Relaxed structures: Fd-3m Si(100) on C2/m Ga2O3(100)

5 cells of Si(100) on 4 of Ga2O3(100), with [031] along [021]; the film is strained by +0.1% and −4.4% in the plane and +1.9% along its normal. The learned potential PET-MAD placed the film on the substrate, for up to three pairs of terminations. DFT then relaxed up to 6 Å on each side of the interface, with the rest of the substrate held and the rest of the film rigid, and the same atoms of each slab alone.

The strained slab of Fd-3m Si(100) alone (H10Si85), relaxed in r2SCAN+rVV10:
95
Lattice="6.0793 5.807 0 -6.0793 5.807 0 0 0 38.4" pbc="T T F"
Si -3.254 7.527 7.432
Si 1.232 8.73 7.507
Si 4.002 4.904 7.663
Si -1.304 1.255 8.114
Si 0.482 6.652 8.187
Si 0.923 1.51 8.846
Si -1.744 6.391 8.859
Si 3.127 8.519 8.921
Si 2.097 5.175 9.004
Si -0.363 9.737 8.957
Si -2.209 4.526 10.23
Si 1.377 3.355 10.267
Si -5.758 5.639 10.373
Si -1.074 8.068 10.396
Si 2.66 6.862 10.505
Si -0.419 3.949 11.666
Si -3.958 5.083 11.722
Si 4.543 6.239 11.73
Si 0.773 7.45 11.743
Si -2.911 8.605 11.715
Si -1.004 2.202 13.124
Si 3.859 4.525 13.124
Si 0.212 5.686 13.124
Si -3.436 6.848 13.124
Si 1.427 9.17 13.124
Si 0.819 1.621 14.48
Si -2.828 2.783 14.48
Si 2.035 5.106 14.48
Si -1.613 6.267 14.48
Si -0.397 9.751 14.48
Si 1.427 3.363 15.892
Si -2.22 4.525 15.892
Si -5.868 5.686 15.892
Si 2.643 6.848 15.892
Si -1.004 8.009 15.892
Si -0.397 3.944 17.248
Si -4.044 5.106 17.248
Si 4.467 6.267 17.248
Si 0.819 7.428 17.248
Si -2.828 8.59 17.248
Si -1.004 2.202 18.66
Si 3.859 4.525 18.66
Si 0.212 5.686 18.66
Si -3.436 6.848 18.66
Si 1.427 9.17 18.66
Si 0.819 1.621 20.016
Si -2.828 2.783 20.016
Si 2.035 5.106 20.016
Si -1.613 6.267 20.016
Si -0.397 9.751 20.016
Si 1.427 3.363 21.427
Si -2.22 4.525 21.427
Si -5.868 5.686 21.427
Si 2.643 6.848 21.427
Si -1.004 8.009 21.427
Si -0.397 3.944 22.784
Si -4.044 5.106 22.784
Si 4.467 6.267 22.784
Si 0.819 7.428 22.784
Si -2.828 8.59 22.784
Si -1.004 2.202 24.195
Si 3.859 4.525 24.195
Si 0.212 5.686 24.195
Si -3.436 6.848 24.195
Si 1.427 9.17 24.195
Si 0.82 1.623 25.545
Si -2.827 2.784 25.545
Si 2.036 5.107 25.545
Si -1.612 6.268 25.545
Si -0.396 9.752 25.545
Si 1.457 3.355 26.955
Si -2.19 4.517 26.955
Si -5.838 5.678 26.955
Si 2.673 6.84 26.955
Si -0.974 8.001 26.955
Si -0.363 3.938 28.304
Si -4.011 5.1 28.304
Si 4.5 6.261 28.304
Si 0.853 7.423 28.304
Si -2.795 8.584 28.304
Si -1.29 2.308 29.647
Si 3.573 4.63 29.647
Si -0.074 5.792 29.647
Si -3.722 6.953 29.647
Si 1.142 9.276 29.647
H 0.98 1.639 29.883
H -2.668 2.801 29.883
H 2.196 5.124 29.883
H -1.452 6.285 29.883
H -0.236 9.769 29.883
H -0.751 2.101 31.014
H 4.113 4.424 31.014
H 0.465 5.585 31.014
H -3.182 6.747 31.014
H 1.681 9.07 31.014
